Relaxed structures from a DFT study of gaseous (CF3CO)2O; name: trifluoroacetic anhydride

They can include metastable forms and fragments. An ion may have rearranged or come apart. Learned potentials proposed many of the starting structures.

The neutral form of the molecule with SMILES FC(F)(F)C(=O)OC(=O)C(F)(F)F (4 C, 6 F and 3 O atoms, singlet), relaxed in ωB97X-D3(BJ):
13
pbc="F F F"
F -2.103 1.565 0.871
C -2.286 0.663 -0.102
F -2.136 1.273 -1.285
F -3.52 0.178 -0.017
C -1.255 -0.489 0.036
O -1.531 -1.635 0.134
O 0.008 0.054 -0.028
C 1.101 -0.64 0.436
O 1.097 -1.545 1.198
C 2.377 0.001 -0.173
F 3.458 -0.627 0.274
F 2.451 1.295 0.166
F 2.339 -0.09 -1.51

The cation of the molecule with SMILES FC(F)(F)C(=O)OC(=O)C(F)(F)F (4 C, 6 F and 3 O atoms, charge +1, doublet), relaxed in ωB97X-D3(BJ):
13
pbc="F F F"
F -2.245 1.736 0.581
C -2.397 0.642 -0.144
F -2.34 0.916 -1.435
F -3.506 0.013 0.164
C -1.171 -0.306 0.186
O -1.26 -1.414 0.653
O 0.033 0.242 -0.105
C 1.05 -0.6 0.195
O 0.844 -1.693 0.661
C 2.483 -0.004 -0.126
F 3.39 -0.888 0.215
F 2.604 1.108 0.577
F 2.515 0.247 -1.423

The anion of the molecule with SMILES FC(F)(F)C(=O)OC(=O)C(F)(F)F (4 C, 6 F and 3 O atoms, charge -1, doublet), relaxed in ωB97X-D3(BJ):
13
pbc="F F F"
F 1.391 -2.148 1.487
C 1.915 -1.25 0.627
F 2.992 -1.821 0.063
F 2.353 -0.202 1.354
C 0.87 -0.809 -0.448
O 1.078 -1.039 -1.614
O -0.124 -0.223 0.145
C -1.333 0.244 -0.73
O -2.225 -0.604 -0.903
C -1.642 1.604 -0.142
F -2.601 2.224 -0.867
F -0.565 2.431 -0.122
F -2.108 1.592 1.149

The neutral form of the molecule with SMILES O=[C]OC(=O)C(F)(F)F (3 C, 3 F and 3 O atoms, doublet), relaxed in ωB97X-D3(BJ):
9
pbc="F F F"
O 2.934 -0.322 0.34
C 2.251 0.628 0.356
O 0.901 0.75 0.197
C 0.122 -0.374 -0.016
O 0.483 -1.494 -0.074
C -1.35 0.096 -0.168
F -1.457 0.945 -1.194
F -2.136 -0.948 -0.387
F -1.749 0.717 0.946

The cation of the molecule with SMILES O=[C]OC(=O)C(F)(F)F (3 C, 3 F and 3 O atoms, charge +1, singlet), relaxed in ωB97X-D3(BJ):
9
pbc="F F F"
O 3.144 0.465 1.917
C 2.241 0.241 1.247
O 1.318 0.012 0.563
C -0.324 -0.588 -1.192
O 0.335 -1.11 -1.911
C -1.487 0.135 -0.287
F -1.138 1.375 -0.168
F -2.562 -0.023 -1.004
F -1.527 -0.507 0.834

The anion of the molecule with SMILES O=[C]OC(=O)C(F)(F)F (3 C, 3 F and 3 O atoms, charge -1, singlet), relaxed in ωB97X-D3(BJ):
9
pbc="F F F"
O 3.295 1.141 -0.43
C 3.319 0.154 0.116
O 0.467 0.382 1.096
C 0.04 -0.183 0.078
O 0.612 -0.72 -0.88
C -1.539 -0.198 0.011
F -2.053 1.059 -0.032
F -2.05 -0.842 -1.06
F -2.091 -0.793 1.1

The neutral form of the molecule with SMILES O=C(OC(=O)C(F)(F)F)[C](F)F (4 C, 5 F and 3 O atoms, doublet), relaxed in ωB97X-D3(BJ):
12
pbc="F F F"
O 2.54 0.145 -0.785
C 1.654 0.061 0.019
O 0.383 0.63 -0.222
C -0.621 -0.229 -0.48
O -0.544 -1.415 -0.497
C -1.922 0.567 -0.751
F -1.754 1.396 -1.785
F -2.246 1.291 0.327
F -2.918 -0.265 -1.023
C 1.768 -0.522 1.31
F 2.871 -1.065 1.72
F 0.789 -0.596 2.166

The cation of the molecule with SMILES O=C(OC(=O)C(F)(F)F)[C](F)F (4 C, 5 F and 3 O atoms, charge +1, singlet), relaxed in ωB97X-D3(BJ):
12
pbc="F F F"
O 2.816 0.794 -0.085
C 1.77 0.341 0.074
O 0.558 0.832 -0.664
C -0.431 0.14 -0.269
O -0.234 -0.775 0.602
C -1.878 0.425 -0.79
F -1.796 0.859 -2.026
F -2.373 1.354 0.011
F -2.577 -0.685 -0.715
C 1.191 -0.793 0.966
F 1.669 -1.965 0.659
F 1.285 -0.527 2.236

The anion of the molecule with SMILES O=C(OC(=O)C(F)(F)F)[C](F)F (4 C, 5 F and 3 O atoms, charge -1, singlet), relaxed in ωB97X-D3(BJ):
12
pbc="F F F"
O 2.422 -0.871 -0.308
C 1.596 -0.409 0.474
O 0.446 0.395 -0.166
C -0.588 -0.276 -0.573
O -0.871 -1.438 -0.447
C -1.563 0.688 -1.314
F -0.953 1.354 -2.31
F -2.071 1.606 -0.469
F -2.597 0.028 -1.853
C 1.455 -0.341 1.807
F 2.317 -0.924 2.673
F 0.407 0.189 2.486
